Relaxed structures from a DFT study of Li on Zn's site in InGaZnO4 (P2/m)

They can include metastable forms and reference structures, such as a clean host or a free molecule. Learned potentials proposed many of the starting structures, and made any amorphous part.

A periodic cell (Ga24In24LiO96Zn23, charge +1, net moment 2 μB), relaxed in HSE06:
168
Lattice="-6.6269 -7.6318 8.5523 -6.6422 7.5823 -8.6074 -3.3892 -9.5682 -8.6349" pbc="T T T"
O -10 -1.882 -14.997
O -13.317 -5.787 -12.85
O -6.704 -5.776 -12.803
O -8.395 -2.894 -12.825
O -10.022 -5.772 -12.708
O -11.637 -2.908 -12.656
O -10.011 -0.067 -12.682
O -8.314 2.787 -12.667
In -11.674 -4.844 -11.672
In -8.361 -4.817 -11.729
In -6.697 -1.958 -11.709
In -9.998 -1.99 -11.588
In -8.321 0.904 -11.582
O -11.704 -6.764 -10.703
O -6.723 -3.874 -10.696
O -8.366 -6.719 -10.579
O -10.003 -3.9 -10.551
O -8.339 -1.033 -10.642
Ga -14.92 -6.717 -8.693
Zn -11.66 -6.735 -8.718
Zn -5.091 -6.687 -8.696
Zn -6.691 -3.856 -8.712
Zn -8.328 -1.022 -8.651
Ga -13.37 -9.619 -8.639
Ga -6.809 -9.542 -8.635
Ga -8.391 -6.71 -8.64
Ga -10.017 -3.88 -8.6
Ga -11.672 -1.033 -8.582
Ga -5.03 -1.013 -8.605
Ga -6.662 1.828 -8.578
Ga -8.321 4.599 -8.615
O -13.37 -7.721 -8.426
O -6.783 -7.681 -8.417
O -8.401 -4.844 -8.405
O -10.055 -2.002 -8.43
O -6.699 3.708 -8.372
O -9.965 -7.652 -8.321
O -11.618 -4.803 -8.321
O -4.981 -4.774 -8.297
O -6.619 -1.938 -8.278
O -8.272 0.923 -8.291
O -15.136 -6.832 -6.579
O -13.372 -9.604 -6.464
O -6.691 -9.627 -6.541
O -10.04 -3.889 -6.458
O -11.686 -1.045 -6.462
O -8.345 4.771 -6.508
O -9.941 -9.545 -6.365
O -8.384 -6.752 -6.447
O -11.606 -6.695 -6.357
O -4.915 -6.713 -6.41
O -3.401 -3.876 -6.43
O -5.046 -1.022 -6.418
O -6.699 1.837 -6.423
Ga -14.99 -10.527 -6.256
O -13.256 -3.858 -6.35
O -6.604 -3.835 -6.323
O -8.262 -0.976 -6.336
O -9.902 1.893 -6.329
O -4.93 4.774 -6.289
Ga -8.337 -10.526 -6.178
Ga -9.99 -7.666 -6.157
Ga -11.636 -4.815 -6.151
Zn -11.669 -10.538 -6.108
Zn -13.335 -7.678 -6.108
Zn -6.68 -7.668 -6.072
Zn -8.329 -4.811 -6.066
Ga -4.995 -4.801 -6.138
Ga -6.643 -1.949 -6.131
Ga -8.294 0.907 -6.127
Zn -6.638 3.782 -6.057
Zn -5 -10.488 -5.982
Zn -9.982 -1.958 -6.032
Zn -3.343 -1.935 -6.037
Zn -4.987 0.914 -6.039
Ga -3.38 -7.668 -5.915
O -8.323 -10.51 -4.239
O -10 -7.675 -4.217
O -11.641 -4.821 -4.212
O -5.007 -4.836 -4.196
O -13.291 -1.973 -4.211
O -6.662 -1.949 -4.186
O -8.303 0.903 -4.189
O -9.991 -13.393 -4.11
O -11.633 -10.525 -4.119
O -6.633 -7.653 -4.092
O -13.321 -7.647 -4.121
O -8.309 -4.793 -4.079
O -9.967 -1.932 -4.056
O -11.602 0.907 -4.073
O -3.308 -1.918 -4.043
O -4.958 0.93 -4.047
In -11.666 -12.442 -3.128
In -8.346 -12.426 -3.14
In -9.999 -9.577 -3.106
In -6.683 -9.561 -3.063
In -11.648 -6.727 -3.107
In -8.336 -6.712 -3.099
In -13.289 -3.874 -3.117
In -9.981 -3.856 -3.07
In -6.667 -3.85 -3.081
In -3.348 -3.843 -3.077
In -8.314 -0.996 -3.059
In -4.997 -0.989 -3.066
In -9.947 1.858 -3.098
In -6.638 1.874 -3.068
In -3.323 1.895 -3.058
In -5.033 -6.695 -2.99
In -11.643 -0.996 -3.027
O -11.696 -14.361 -2.115
O -6.714 -11.49 -2.095
O -8.358 -8.626 -2.094
O -10.007 -5.781 -2.091
O -11.663 -2.93 -2.078
O -5.017 -2.91 -2.072
O -6.662 -0.044 -2.065
O -8.329 -14.322 -2.004
O -9.989 -11.487 -1.995
O -11.66 -8.632 -1.997
O -13.286 -5.768 -1.97
O -3.369 -5.734 -2.033
O -5.029 -8.611 -1.924
O -6.682 -5.749 -1.944
O -8.31 -2.898 -1.947
O -1.676 -2.875 -1.916
O -9.959 -0.028 -1.944
O -3.316 -0.022 -1.908
Ga -10.006 -11.485 -0.054
Zn -6.669 -11.456 -0.108
Zn -8.335 -8.613 -0.104
Zn -9.979 -5.76 -0.107
Zn -11.622 -2.878 -0.097
Zn -5.004 -2.892 -0.09
Li -13.178 -0.094 -0.114
Zn -6.667 -0.02 -0.081
O -9.924 -15.271 -0.023
Ga -6.683 -5.756 0.006
Zn -3.352 -5.762 -0.046
Ga -8.325 -2.9 -0.005
O -1.749 -1.019 0.118
O -8.384 -12.448 0.176
O -10.046 -9.612 0.155
O -11.686 -6.77 0.169
O -5.071 -6.731 0.192
O -6.712 -3.875 0.198
O -8.362 -1.016 0.2
O -6.635 -9.536 0.301
O -8.278 -6.683 0.298
O -9.923 -3.825 0.294
O -3.3 -3.818 0.329
O -11.554 -0.968 0.326
O -4.962 -0.951 0.313
O -8.34 -2.91 2.148
O -6.692 -5.772 2.151
O -9.908 -5.716 2.249
O -8.257 -8.575 2.259
O -4.916 -2.835 2.272
Ga -8.298 -6.69 2.443
Ga -9.943 -3.832 2.435
Zn -8.334 -12.438 2.502
Ga -6.648 -9.552 2.454
Zn -6.639 -3.833 2.537
Ga -3.302 -3.797 2.455
Zn -4.987 -6.688 2.553
O -8.309 -6.688 4.389
In -8.286 -8.589 5.491
In -6.637 -5.751 5.523
O -6.688 -7.649 6.553

A periodic cell (Ga24In24LiO96Zn23, net moment 1 μB), relaxed in HSE06:
168
Lattice="-6.6269 -7.6318 8.5523 -6.6422 7.5823 -8.6074 -3.3892 -9.5682 -8.6349" pbc="T T T"
O -9.968 -1.866 -14.957
O -13.349 -5.808 -12.836
O -6.703 -5.781 -12.802
O -8.378 -2.905 -12.823
O -9.999 -5.785 -12.697
O -11.635 -2.906 -12.714
O -10.008 -0.048 -12.679
O -8.316 2.777 -12.676
In -11.677 -4.837 -11.733
In -8.358 -4.822 -11.716
In -6.701 -1.96 -11.708
In -10.007 -1.997 -11.636
In -8.323 0.906 -11.578
O -11.704 -6.752 -10.713
O -6.721 -3.877 -10.689
O -8.35 -1.039 -10.654
O -8.357 -6.727 -10.57
O -10.01 -3.896 -10.565
Ga -14.93 -6.726 -8.686
Zn -11.657 -6.735 -8.732
Zn -5.094 -6.707 -8.695
Zn -6.691 -3.862 -8.706
Zn -8.332 -1.018 -8.666
Ga -13.375 -9.623 -8.646
Ga -8.371 -6.738 -8.632
Ga -10.015 -3.886 -8.62
Ga -5.033 -1.004 -8.606
Ga -6.675 1.861 -8.579
O -13.368 -7.723 -8.434
O -6.767 -7.717 -8.412
O -8.402 -4.856 -8.414
O -10.056 -2.006 -8.429
O -6.721 3.739 -8.383
O -9.967 -7.655 -8.323
O -11.618 -4.803 -8.322
O -4.982 -4.784 -8.295
O -6.622 -1.937 -8.286
O -8.273 0.925 -8.305
O -15.128 -6.823 -6.583
O -13.369 -9.605 -6.47
O -8.389 -6.747 -6.455
O -10.039 -3.891 -6.461
O -11.689 -1.045 -6.471
O -6.752 -9.594 -6.442
O -9.956 -9.547 -6.369
O -11.608 -6.694 -6.358
O -4.91 -6.709 -6.403
O -13.256 -3.856 -6.357
O -3.401 -3.871 -6.441
O -5.045 -1.02 -6.433
O -6.698 1.834 -6.439
O -8.343 4.692 -6.405
Ga -14.993 -10.523 -6.262
O -6.604 -3.833 -6.329
O -8.261 -0.973 -6.344
O -9.908 1.884 -6.347
O -4.928 4.774 -6.29
Ga -8.345 -10.522 -6.172
Ga -9.992 -7.668 -6.165
Ga -11.637 -4.814 -6.161
Zn -11.674 -10.539 -6.106
Zn -5.018 -10.502 -6.139
Zn -13.335 -7.68 -6.112
Zn -6.684 -7.668 -6.071
Zn -8.331 -4.81 -6.071
Ga -4.993 -4.803 -6.138
Zn -9.983 -1.957 -6.05
Ga -6.643 -1.945 -6.137
Ga -8.295 0.911 -6.135
Zn -6.638 3.778 -6.053
Zn -3.341 -1.931 -6.033
Zn -4.991 0.918 -6.046
Ga -3.373 -7.662 -5.913
O -8.358 -10.525 -4.223
O -10.001 -7.674 -4.221
O -11.644 -4.819 -4.219
O -5.004 -4.828 -4.198
O -13.297 -1.971 -4.221
O -6.66 -1.944 -4.194
O -8.301 0.907 -4.197
O -9.998 -13.397 -4.112
O -11.638 -10.528 -4.116
O -13.322 -7.649 -4.123
O -6.634 -7.626 -4.084
O -8.308 -4.79 -4.084
O -9.963 -1.93 -4.07
O -11.59 0.915 -4.091
O -4.969 0.935 -4.061
O -3.307 -1.915 -4.05
In -11.669 -12.449 -3.126
In -8.353 -12.431 -3.129
In -10.002 -9.578 -3.099
In -6.678 -9.566 -3.12
In -11.651 -6.724 -3.113
In -8.335 -6.711 -3.096
In -13.298 -3.868 -3.116
In -9.983 -3.853 -3.079
In -6.664 -3.844 -3.085
In -3.34 -3.835 -3.071
In -8.312 -0.992 -3.067
In -4.989 -0.981 -3.063
In -9.949 1.859 -3.093
In -6.636 1.873 -3.061
In -3.325 1.883 -3.055
In -5.031 -6.689 -2.983
In -11.642 -0.992 -3.049
In -1.663 -0.96 -3.01
O -11.696 -14.365 -2.118
O -6.705 -11.485 -2.115
O -8.349 -8.63 -2.104
O -10.008 -5.779 -2.096
O -11.659 -2.927 -2.089
O -5.021 -2.906 -2.074
O -6.666 -0.045 -2.066
O -8.34 -14.327 -1.997
O -10 -11.492 -1.988
O -11.663 -8.628 -1.999
O -13.285 -5.765 -1.975
O -3.371 -5.728 -2.029
O -8.311 -2.895 -1.957
O -9.956 -0.03 -1.952
O -5.028 -8.618 -1.941
O -6.683 -5.737 -1.944
O -1.678 -2.889 -1.939
O -3.335 -0.015 -1.932
Zn -6.666 -11.456 -0.133
Zn -8.33 -8.613 -0.114
Zn -9.983 -5.754 -0.109
Zn -11.638 -2.874 -0.103
Zn -4.992 -2.88 -0.085
Li -13.274 -0.157 -0.146
Zn -6.64 -0.03 -0.078
O -9.929 -15.292 -0.024
Ga -10.009 -11.487 -0.05
Ga -5.03 -8.616 0.005
Ga -6.682 -5.75 0.005
Zn -3.344 -5.727 -0.041
Ga -8.326 -2.896 -0.012
Ga -1.686 -2.858 0.01
Ga -3.315 -0.043 0.011
O -10.05 -9.609 0.143
O -8.382 -12.449 0.166
O -11.695 -6.758 0.159
O -5.069 -6.729 0.177
O -6.711 -3.868 0.195
O -8.359 -1.015 0.19
O -1.737 -1.01 0.233
O -6.631 -9.538 0.292
O -8.28 -6.679 0.285
O -9.927 -3.819 0.284
O -3.286 -3.789 0.33
O -11.561 -0.965 0.32
O -4.933 -0.945 0.315
O -6.695 -5.772 2.142
O -8.344 -2.91 2.147
O -8.258 -8.574 2.235
O -9.908 -5.714 2.238
O -4.922 -2.837 2.281
Ga -8.3 -6.692 2.445
Ga -9.947 -3.829 2.436
Zn -8.33 -12.434 2.498
Ga -6.65 -9.55 2.451
Zn -4.987 -6.689 2.541
Zn -6.638 -3.83 2.534
Ga -3.303 -3.805 2.461
O -8.312 -6.694 4.381
In -6.636 -5.755 5.51
O -6.661 -7.637 6.519

A periodic cell (Ga24In24LiO96Zn23, charge -1), relaxed in HSE06:
168
Lattice="-6.6269 -7.6318 8.5523 -6.6422 7.5823 -8.6074 -3.3892 -9.5682 -8.6349" pbc="T T T"
O -9.958 -1.945 -14.854
O -13.351 -5.81 -12.825
O -6.704 -5.784 -12.799
O -8.336 -2.937 -12.815
O -10.006 -0.043 -12.814
O -10.001 -5.784 -12.694
O -11.667 -2.931 -12.717
O -8.31 2.819 -12.665
In -10.005 -1.971 -11.763
In -11.678 -4.836 -11.715
In -8.358 -4.823 -11.699
In -6.694 -1.968 -11.688
In -8.345 0.892 -11.688
O -11.702 -6.752 -10.703
O -6.714 -3.881 -10.673
O -8.373 -1.031 -10.695
O -8.363 -6.728 -10.568
O -10.01 -3.869 -10.586
Zn -11.679 -6.742 -8.715
Zn -5.016 -6.748 -8.674
Zn -6.686 -3.868 -8.689
Zn -8.341 -1.012 -8.713
Ga -13.375 -9.621 -8.639
Ga -6.706 -9.602 -8.615
Ga -8.367 -6.738 -8.626
Ga -10.018 -3.878 -8.648
Ga -5.034 -1.006 -8.598
Ga -6.685 1.856 -8.598
O -13.388 -7.732 -8.445
O -6.762 -7.713 -8.416
O -8.411 -4.853 -8.424
O -10.054 -2 -8.421
O -6.723 3.734 -8.39
O -9.968 -7.658 -8.325
O -11.61 -4.801 -8.328
O -4.983 -4.785 -8.291
O -6.636 -1.925 -8.296
O -8.28 0.921 -8.299
O -13.358 -9.617 -6.468
O -15.005 -6.763 -6.469
O -8.394 -6.74 -6.46
O -10.037 -3.887 -6.455
O -11.688 -1.038 -6.465
O -6.758 -9.593 -6.439
O -9.954 -9.549 -6.358
O -11.593 -6.691 -6.364
O -3.405 -3.864 -6.43
O -13.243 -3.841 -6.369
O -5.051 -1.018 -6.433
O -6.702 1.832 -6.437
O -8.349 4.677 -6.414
Ga -14.983 -10.541 -6.257
O -4.977 -6.667 -6.322
O -6.617 -3.817 -6.337
O -8.265 -0.967 -6.33
O -9.913 1.882 -6.34
O -4.925 4.755 -6.298
Ga -8.343 -10.526 -6.16
Ga -9.987 -7.669 -6.159
Ga -3.35 -7.657 -6.201
Ga -11.632 -4.811 -6.161
Zn -11.67 -10.547 -6.097
Zn -5.02 -10.51 -6.143
Zn -13.311 -7.687 -6.098
Zn -6.685 -7.662 -6.072
Zn -8.335 -4.806 -6.069
Ga -5.004 -4.793 -6.136
Zn -9.986 -1.953 -6.061
Ga -6.653 -1.936 -6.134
Ga -8.301 0.913 -6.134
Zn -3.341 -1.929 -6.03
Zn -4.994 0.921 -6.044
Zn -6.64 3.774 -6.048
O -8.36 -10.539 -4.214
O -9.997 -7.675 -4.215
O -11.645 -4.821 -4.217
O -5.013 -4.783 -4.19
O -13.295 -1.975 -4.217
O -6.659 -1.94 -4.19
O -8.306 0.913 -4.191
O -9.996 -13.403 -4.097
O -11.634 -10.538 -4.108
O -13.281 -7.671 -4.109
O -6.664 -7.644 -4.082
O -8.307 -4.791 -4.08
O -9.965 -1.932 -4.072
O -11.593 0.917 -4.078
O -4.968 0.94 -4.059
O -3.306 -1.905 -4.047
In -11.667 -12.456 -3.109
In -8.354 -12.443 -3.096
In -10 -9.584 -3.097
In -6.68 -9.572 -3.103
In -11.649 -6.725 -3.097
In -8.33 -6.712 -3.083
In -5.007 -6.701 -3.09
In -13.298 -3.869 -3.097
In -9.983 -3.854 -3.085
In -6.661 -3.845 -3.07
In -3.341 -3.828 -3.058
In -8.315 -0.99 -3.072
In -4.988 -0.977 -3.058
In -9.959 1.861 -3.066
In -6.64 1.876 -3.059
In -11.645 -0.994 -3.046
In -1.659 -0.958 -3.003
In -3.322 1.885 -3.043
O -11.703 -14.364 -2.11
O -6.709 -11.488 -2.097
O -8.355 -8.635 -2.093
O -10.005 -5.777 -2.09
O -3.37 -5.748 -2.067
O -11.654 -2.932 -2.085
O -5.019 -2.894 -2.062
O -6.667 -0.043 -2.066
O -8.35 -14.336 -1.975
O -10.002 -11.488 -1.98
O -11.653 -8.634 -1.987
O -5.008 -8.611 -1.978
O -13.303 -5.778 -1.987
O -6.661 -5.751 -1.961
O -8.311 -2.896 -1.958
O -9.952 -0.041 -1.951
O -1.682 -2.881 -1.927
O -3.338 -0.014 -1.928
Zn -6.682 -11.473 -0.111
Zn -8.327 -8.618 -0.105
Zn -9.98 -5.755 -0.102
Zn -3.343 -5.735 -0.082
Zn -11.64 -2.869 -0.096
Zn -4.989 -2.88 -0.072
Zn -6.64 -0.029 -0.077
Ga -8.376 -14.359 -0.03
Ga -10.01 -11.495 -0.037
Ga -5.023 -8.613 -0.037
Ga -6.672 -5.758 -0.016
Ga -8.323 -2.9 -0.012
Ga -1.689 -2.853 0.02
O -8.397 -12.461 0.165
O -10.049 -9.609 0.158
O -11.699 -6.755 0.157
O -5.061 -6.733 0.177
O -6.71 -3.876 0.183
O -8.354 -1.02 0.191
O -1.741 -1.004 0.243
O -9.954 -15.265 0.297
O -6.618 -9.534 0.274
O -8.272 -6.679 0.276
O -9.923 -3.82 0.284
O -3.286 -3.803 0.318
O -11.561 -0.963 0.323
O -4.936 -0.944 0.32
O -6.691 -5.772 2.14
O -8.251 -8.573 2.233
O -9.902 -5.721 2.235
O -8.336 -2.919 2.15
O -4.922 -2.843 2.276
Ga -9.942 -3.836 2.443
Zn -8.321 -12.417 2.507
Ga -6.639 -9.544 2.456
Ga -8.29 -6.692 2.456
Ga -3.306 -3.816 2.473
Zn -4.987 -6.69 2.551
Zn -6.634 -3.839 2.554
O -8.307 -6.693 4.389
In -6.631 -5.756 5.564
O -6.659 -7.652 6.525
Li -6.627 -7.632 8.481
